Relaxed structures: I-42d ZnSnAs2(110) on P-4m2 AlInAs2(100) [zincblende (110)]

1 cell of ZnSnAs2(110) on 2 of AlInAs2(100), with [1-1-1] along [011]; the film is strained by +0.8% and +0.1% in the plane and −0.3% along its normal. The learned potential PET-MAD placed the film on the substrate, for up to three pairs of terminations. DFT then relaxed up to 6 Å on each side of the interface, with the rest of the substrate held and the rest of the film rigid, and the same atoms of each slab alone.

The interface (12 Al, 46 As, 12 In, 11 Sn and 11 Zn atoms), relaxed in r2SCAN+rVV10:
92
Lattice="4.1398 5.8982 0 -4.1398 5.8982 0 0 0 60.48" pbc="T T F"
As -2.072 4.077 7.357
As 2.068 4.077 7.357
In -0.002 5.458 8.012
In -0.002 11.357 8.012
Al -2.068 2.947 9.539
Al -2.068 8.846 9.539
As 0.001 1.599 9.603
As 0.001 7.498 9.603
As -2.066 4.267 11.661
As 2.074 4.267 11.661
In 0.004 5.884 11.699
In 0.004 11.782 11.699
As 0 1.601 13.745
Al -2.07 2.949 13.745
Al 2.07 2.949 13.745
As 0 7.499 13.745
In 0 0 15.814
As -2.07 4.297 15.814
As 2.07 4.297 15.814
In 0 5.898 15.814
As 0 1.601 17.884
Al -2.07 2.949 17.884
Al 2.07 2.949 17.884
As 0 7.499 17.884
In 0 0 19.954
As -2.07 4.297 19.954
As 2.07 4.297 19.954
In 0 5.898 19.954
As 0 1.601 22.024
Al -2.07 2.949 22.024
Al 2.07 2.949 22.024
As 0 7.499 22.024
In 0 0 24.094
As -2.07 4.297 24.094
As 2.07 4.297 24.094
In 0 5.898 24.094
Al -2.069 8.837 26.149
Al 2.064 8.84 26.148
As -0.004 1.6 26.167
As -0.001 7.492 26.172
As -2.058 4.294 28.205
As 2.057 4.285 28.207
In -0.006 11.773 28.22
In 0.005 5.92 28.272
Al 2.009 8.829 30.247
As 0.001 1.622 30.295
Al -2.018 8.869 30.286
As -0.01 7.451 30.391
As -1.963 4.466 32.199
As 1.956 4.38 32.289
Zn 0.063 5.925 32.278
Sn 4.083 5.876 32.33
As -0.125 7.37 34.246
Zn 2.06 2.976 34.288
Sn 2.055 8.821 34.34
As 0.1 1.479 34.462
As 2.16 4.417 36.281
Sn -0.009 5.887 36.392
Zn 4.119 5.891 36.406
As -2.188 4.425 36.483
As -0.112 1.48 38.349
Sn 2.062 2.943 38.448
Zn 2.055 8.848 38.442
As 0.09 7.367 38.541
As -1.981 4.418 40.412
Zn -0.014 5.896 40.511
Sn 4.131 5.893 40.504
As 1.959 4.428 40.603
As -0.112 7.378 42.474
Zn 2.055 2.95 42.567
Sn 2.062 8.841 42.573
As 0.09 1.468 42.667
As 2.159 4.418 44.538
Sn -0.008 5.893 44.629
Zn 4.126 5.896 44.637
As -2.18 4.428 44.729
As -0.112 1.48 46.6
Sn 2.062 2.943 46.699
Zn 2.055 8.848 46.692
As 0.09 7.367 46.792
As -1.979 4.409 48.645
Zn -0.01 5.88 48.736
Sn -4.138 5.897 48.75
As 1.971 4.412 48.874
As -0.152 7.399 50.695
Sn 2.051 8.819 50.827
As 0.11 1.495 50.901
Zn 2.056 3.039 50.955
Sn 0.069 5.494 52.434
Zn -0.071 11.403 52.409
As 2.143 4.234 53.123
As -2.146 4.28 53.069

The strained slab of I-42d ZnSnAs2(110) alone (22 As, 11 Sn and 11 Zn atoms), relaxed in r2SCAN+rVV10:
44
Lattice="4.1398 5.8982 0 -4.1398 5.8982 0 0 0 34.56" pbc="T T F"
As 1.979 4.227 6.711
As -2.011 4.281 6.79
Sn -0.092 11.379 7.435
Zn 0.051 5.466 7.463
Zn 2.086 3.049 8.899
As -0.131 7.374 8.945
Sn 2.061 8.811 9.02
As 0.136 1.516 9.142
As 2.149 4.414 10.978
Sn -0.024 5.888 11.102
Zn -0.006 11.783 11.113
As -2.182 4.404 11.189
As -0.112 1.48 13.057
Zn 2.055 8.848 13.15
Sn 2.062 2.943 13.156
As 0.09 7.367 13.25
As -1.981 4.418 15.121
Zn -0.014 5.896 15.22
Sn 4.131 5.893 15.212
As 1.959 4.428 15.312
As -0.112 7.378 17.183
Zn 2.055 2.95 17.275
Sn 2.062 8.841 17.281
As 0.09 1.468 17.375
As 2.159 4.418 19.246
Sn -0.008 5.893 19.338
Zn 4.126 5.896 19.345
As -2.18 4.428 19.437
As -0.112 1.48 21.308
Sn 2.062 2.943 21.407
Zn 2.055 8.848 21.401
As 0.09 7.367 21.5
As -1.979 4.409 23.353
Zn -0.01 5.88 23.444
Sn -4.138 5.897 23.459
As 1.971 4.412 23.583
As -0.152 7.399 25.404
Sn 2.051 8.819 25.536
As 0.11 1.495 25.609
Zn 2.056 3.039 25.664
Sn 0.069 5.494 27.142
Zn -0.071 11.403 27.117
As 2.143 4.234 27.831
As -2.146 4.28 27.777

The interface (12 Al, 46 As, 12 In, 11 Sn and 11 Zn atoms), relaxed in r2SCAN+rVV10:
92
Lattice="4.1398 5.8982 0 -4.1398 5.8982 0 0 0 60.48" pbc="T T F"
As -0.004 1.471 7.244
As -0.004 7.369 7.244
Al -2.074 8.454 7.987
Al 2.066 8.454 7.987
In 0.002 0.035 9.476
In 0.002 5.933 9.476
As -2.07 4.321 9.654
As 2.07 4.321 9.654
As 0 1.577 11.641
As 0 7.475 11.641
Al -2.07 8.831 11.697
Al 2.07 8.831 11.697
In 0 0 13.74
As -2.07 4.297 13.74
As 2.07 4.297 13.74
In 0 5.898 13.74
As 0 1.601 15.809
Al -2.07 2.949 15.809
Al 2.07 2.949 15.809
As 0 7.499 15.809
In 0 0 17.879
As -2.07 4.297 17.879
As 2.07 4.297 17.879
In 0 5.898 17.879
As 0 1.601 19.949
Al -2.07 2.949 19.949
Al 2.07 2.949 19.949
As 0 7.499 19.949
In 0 0 22.019
As -2.07 4.297 22.019
As 2.07 4.297 22.019
In 0 5.898 22.019
As 0 1.601 24.089
Al -2.07 2.949 24.089
Al 2.07 2.949 24.089
As 0 7.499 24.089
As -2.068 4.309 26.146
As 2.07 4.303 26.144
In -0.003 0.005 26.165
In 0.005 5.906 26.168
As 0.008 1.608 28.24
Al 2.073 2.972 28.218
As -0.007 7.503 28.242
Al 2.068 8.828 28.187
As -2.056 4.366 30.203
As 2.054 4.263 30.289
In 0.066 5.927 30.337
In 4.073 5.876 30.291
As 0.116 1.549 32.407
Sn 2.015 8.824 32.407
Zn -1.986 8.884 32.367
As -0.105 7.348 32.514
As 1.964 4.432 34.351
As -1.962 4.442 34.54
Zn 0.01 5.92 34.475
Sn -0.008 11.782 34.503
As 0.103 7.382 36.434
Zn -2.074 2.967 36.512
Sn -2.063 8.85 36.512
As -0.1 1.496 36.631
As -2.168 4.438 38.484
Zn -0.002 0.01 38.577
Sn 0.005 5.901 38.583
As 2.173 4.427 38.677
As 0.102 1.478 40.547
Sn -2.065 2.953 40.639
Zn 2.069 2.956 40.647
As -0.097 7.387 40.738
As 1.971 4.438 42.61
Sn -4.135 5.901 42.708
Zn -0.002 5.908 42.702
As -1.967 4.427 42.802
As 0.102 7.376 44.673
Zn -2.071 2.956 44.772
Sn -2.065 8.851 44.765
As -0.097 1.488 44.864
As -2.168 4.438 46.735
Zn -0.002 0.01 46.828
Sn 0.005 5.901 46.834
As 2.173 4.427 46.927
As 0.104 1.469 48.78
Sn -2.055 2.957 48.886
Zn -2.067 8.838 48.871
As -0.085 7.371 49.01
As 1.931 4.459 50.83
As -1.947 4.453 51.036
Sn -0.006 11.777 50.963
Zn -0.001 5.997 51.091
Zn 2.012 8.463 52.544
Sn -1.987 8.452 52.569
As -0.063 1.34 53.204
As 0.086 7.192 53.258
